Relaxed crystal structures

Na3MoO4 (P-1), relaxed in r2SCAN+U:
{"group": "P-1", "cell": {"a": 5.774, "b": 6.437, "c": 5.539, "alpha": 88.96, "beta": 110.8, "gamma": 90.88}, "sites": [["Na", "2i", -0.0178, 0.1221, 0.2288], ["Na", "2i", -0.0108, 0.6187, 0.2614], ["Na", "2i", 0.5068, 0.8816, 0.2491], ["Mo", "2i", 0.4766, 0.3669, 0.2479], ["O", "2i", 0.265, 0.1582, 0.0332], ["O", "2i", 0.7189, 0.1855, 0.4391], ["O", "2i", 0.2929, 0.388, 0.4804], ["O", "2i", 0.6836, 0.4029, -0.0215]]}
